Relaxed structures: Fm-3m Pt(100) on I4/m Ta4N5(001)

13 cells of Pt(100) on 2 of Ta4N5(001), with [05-1] along [110]; the film is strained by −3.5% and −3.5% in the plane and +4.9% along its normal. The learned potential PET-MAD placed the film on the substrate, for up to three pairs of terminations. DFT then relaxed up to 6 Å on each side of the interface, with the rest of the substrate held and the rest of the film rigid, and the same atoms of each slab alone.

The interface (N60Pt78Ta48), relaxed in r2SCAN+rVV10:
186
Lattice="6.8486 6.8486 0 -6.8486 6.8486 0 0 0 38.4" pbc="T T F"
N -3.426 10.268 7.354
N 3.422 10.268 7.354
N 0.678 2.151 7.456
N -0.67 4.687 7.453
N -4.692 6.17 7.458
N 2.156 6.17 7.458
N -2.158 7.518 7.454
N 4.691 7.518 7.454
N 0.678 8.999 7.456
N -0.67 11.535 7.453
Ta -1.386 2.636 7.69
Ta 1.387 4.203 7.693
Ta -2.642 5.455 7.691
Ta 4.207 5.455 7.691
Ta -4.206 8.235 7.689
Ta 2.643 8.235 7.689
Ta -1.386 9.485 7.69
Ta 1.387 11.052 7.693
Ta 0.676 1.928 9.656
N -1.381 2.788 9.667
N 1.373 4.057 9.67
Ta -0.681 4.912 9.652
N -2.79 5.471 9.667
N 4.059 5.471 9.667
Ta -4.917 6.165 9.656
Ta 1.932 6.165 9.656
N -0.001 6.844 9.722
Ta -1.937 7.527 9.658
Ta 4.912 7.527 9.658
N -4.063 8.223 9.668
N 2.786 8.223 9.668
Ta 0.676 8.777 9.656
N -1.381 9.636 9.667
N 1.373 10.906 9.67
Ta -0.681 11.76 9.652
N -0.001 13.693 9.722
N 0.635 2.13 11.806
Ta -1.486 2.692 11.796
Ta 1.485 4.155 11.798
N -0.64 4.72 11.805
Ta -2.699 5.36 11.795
Ta 4.15 5.36 11.795
N -4.724 6.216 11.806
N 2.124 6.216 11.806
N -2.127 7.482 11.806
N 4.722 7.481 11.806
Ta -4.155 8.329 11.796
Ta 2.693 8.329 11.796
N 0.635 8.979 11.806
Ta -1.486 9.541 11.796
N -3.425 10.269 11.822
N 3.424 10.269 11.822
Ta 1.485 11.003 11.798
N -0.64 11.569 11.805
N -1.328 2.799 13.89
N 1.322 4.048 13.883
N 4.054 5.545 13.909
N -2.8 5.551 13.886
N 0.01 6.843 13.923
N 6.84 6.846 13.95
N -4.049 8.149 13.889
N 2.795 8.157 13.894
N -1.321 9.637 13.9
N 1.326 10.892 13.874
Ta 0.723 1.954 13.993
Ta -0.729 4.9 13.957
Ta -4.927 6.117 13.99
Ta 1.939 6.102 13.985
Ta -1.915 7.582 13.955
Ta 4.911 7.582 14.006
Ta 0.731 8.794 13.951
Ta -0.731 11.734 13.97
Ta -1.375 2.686 16.002
Ta 1.352 4.171 16.016
Ta -2.666 5.342 16.002
Ta -4.159 8.348 16.025
Ta 2.666 8.371 15.996
Ta 1.333 11.029 16.01
N -3.426 3.434 16.058
N -0.644 4.772 16.127
Ta 4.166 5.299 16.056
N -4.698 6.172 16.133
N 2.159 6.163 16.131
N -2.163 7.532 16.056
N 0.659 8.924 16.126
Ta -1.309 9.478 16.061
N -3.419 10.255 16.072
N 0.641 2.053 16.183
N 4.707 7.52 16.153
N -0.664 11.606 16.185
N -2.626 5.688 18.036
N 1.183 4.132 18.104
N 4.139 5.638 18.089
N -4.108 8.087 18.115
N 2.67 8.141 18.089
N -1.184 9.517 18.124
N 1.229 11.001 18.121
N -1.242 2.709 18.22
N 0.035 6.834 18.266
Ta 4.594 7.689 18.319
Ta 0.894 2.034 18.421
Ta -4.724 5.981 18.377
N -6.766 6.819 18.41
Ta -0.827 4.795 18.493
Ta 1.868 6.112 18.457
Ta -0.863 11.674 18.623
Ta -2.005 7.664 18.688
Ta 0.833 9.004 18.767
Pt -1.666 2.887 20.352
Pt -6.351 6.494 20.488
Pt 4.251 4.426 20.731
Pt -3.704 5.998 20.749
Pt 1.58 4.939 20.801
Pt 4.701 7.05 20.777
Pt 2.043 7.535 20.78
Pt -3.161 8.664 20.842
Pt 2.551 10.158 20.751
Pt 1.057 2.342 20.859
Pt -1.103 5.506 20.891
Pt -0.577 8.097 20.9
Pt -0.03 10.669 20.863
Pt -0.566 1.268 22.783
Pt -2.671 4.38 22.817
Pt -4.803 7.567 22.849
Pt 3.691 8.644 22.783
Pt 1.544 11.814 22.805
Pt -1.072 12.348 22.84
Pt 2.607 3.376 22.907
Pt -0.058 3.876 22.866
Pt 3.136 5.991 22.877
Pt 0.501 6.517 22.934
Pt -2.17 7.045 22.937
Pt 1.052 9.154 22.923
Pt -1.621 9.706 22.952
Pt 0.993 2.298 24.899
Pt -1.623 2.83 24.907
Pt 4.189 4.438 24.941
Pt 1.539 4.942 24.939
Pt -1.104 5.46 24.925
Pt -3.744 5.981 24.91
Pt -6.367 6.528 24.888
Pt 4.718 7.072 24.877
Pt 2.105 7.582 24.933
Pt -0.547 8.11 24.945
Pt -3.215 8.628 24.944
Pt 2.615 10.215 24.895
Pt -0.018 10.76 24.925
Pt -0.563 1.258 26.973
Pt 2.598 3.365 26.973
Pt -0.036 3.892 26.973
Pt -2.67 4.418 26.973
Pt 3.125 5.999 26.973
Pt 0.491 6.526 26.973
Pt -2.143 7.053 26.973
Pt -4.777 7.579 26.973
Pt 3.652 8.633 26.973
Pt 1.018 9.16 26.973
Pt -1.616 9.687 26.973
Pt 1.545 11.794 26.973
Pt -1.089 12.321 26.973
Pt 1.016 2.309 29.032
Pt -1.618 2.836 29.032
Pt 4.177 4.417 29.032
Pt 1.543 4.944 29.032
Pt -1.091 5.47 29.032
Pt -3.725 5.997 29.032
Pt -6.359 6.524 29.032
Pt 4.704 7.051 29.032
Pt 2.07 7.578 29.032
Pt -0.564 8.104 29.032
Pt -3.198 8.631 29.032
Pt 2.597 10.212 29.032
Pt -0.037 10.739 29.032
Pt -0.562 1.254 31.044
Pt 2.599 3.362 31.044
Pt -0.035 3.889 31.044
Pt -2.669 4.415 31.044
Pt 3.126 5.996 31.044
Pt 0.492 6.523 31.044
Pt -2.143 7.049 31.044
Pt -4.777 7.576 31.044
Pt 3.652 8.63 31.044
Pt 1.018 9.157 31.044
Pt -1.616 9.684 31.044
Pt 1.545 11.791 31.044
Pt -1.089 12.318 31.044

The strained slab of Fm-3m Pt(100) alone (Pt78), relaxed in r2SCAN+rVV10:
78
Lattice="6.8486 6.8486 0 -6.8486 6.8486 0 0 0 24" pbc="T T F"
Pt 1.024 2.287 6.901
Pt -1.61 2.813 6.901
Pt 4.186 4.393 6.901
Pt 1.552 4.921 6.9
Pt -1.082 5.447 6.901
Pt -3.717 5.974 6.901
Pt -6.351 6.502 6.901
Pt 4.712 7.027 6.901
Pt 2.077 7.554 6.901
Pt -0.556 8.082 6.901
Pt -3.191 8.608 6.9
Pt 2.605 10.188 6.9
Pt -0.029 10.716 6.901
Pt -0.554 1.232 8.912
Pt 2.607 3.339 8.912
Pt -0.027 3.866 8.912
Pt -2.661 4.393 8.912
Pt 3.133 5.973 8.912
Pt 0.499 6.5 8.912
Pt -2.135 7.027 8.912
Pt -4.769 7.554 8.912
Pt 3.66 8.607 8.912
Pt 1.026 9.134 8.912
Pt -1.608 9.661 8.912
Pt 1.553 11.768 8.912
Pt -1.081 12.295 8.912
Pt 1.03 2.284 10.959
Pt -1.605 2.811 10.959
Pt 4.191 4.391 10.959
Pt 1.557 4.918 10.96
Pt -1.078 5.445 10.959
Pt -3.712 5.972 10.959
Pt -6.346 6.498 10.959
Pt 4.717 7.025 10.959
Pt 2.083 7.552 10.959
Pt -0.551 8.079 10.959
Pt -3.185 8.606 10.959
Pt 2.61 10.186 10.959
Pt -0.024 10.713 10.959
Pt -0.547 1.228 13.023
Pt 2.614 3.336 13.023
Pt -0.02 3.862 13.023
Pt -2.654 4.389 13.023
Pt 3.14 5.97 13.023
Pt 0.506 6.496 13.023
Pt -2.128 7.023 13.023
Pt -4.762 7.55 13.023
Pt 3.667 8.604 13.023
Pt 1.033 9.13 13.023
Pt -1.601 9.657 13.023
Pt 1.56 11.765 13.023
Pt -1.074 12.291 13.023
Pt 1.032 2.28 15.082
Pt -1.602 2.807 15.082
Pt 4.193 4.387 15.082
Pt 1.559 4.914 15.082
Pt -1.075 5.441 15.082
Pt -3.709 5.968 15.082
Pt -6.343 6.495 15.082
Pt 4.72 7.021 15.082
Pt 2.086 7.548 15.082
Pt -0.549 8.075 15.082
Pt -3.183 8.602 15.082
Pt 2.612 10.182 15.082
Pt -0.022 10.709 15.082
Pt -0.547 1.225 17.094
Pt 2.614 3.332 17.094
Pt -0.02 3.859 17.094
Pt -2.654 4.386 17.094
Pt 3.141 5.966 17.094
Pt 0.507 6.493 17.094
Pt -2.127 7.02 17.094
Pt -4.761 7.547 17.094
Pt 3.668 8.601 17.094
Pt 1.034 9.127 17.094
Pt -1.6 9.654 17.094
Pt 1.561 11.761 17.094
Pt -1.074 12.288 17.094
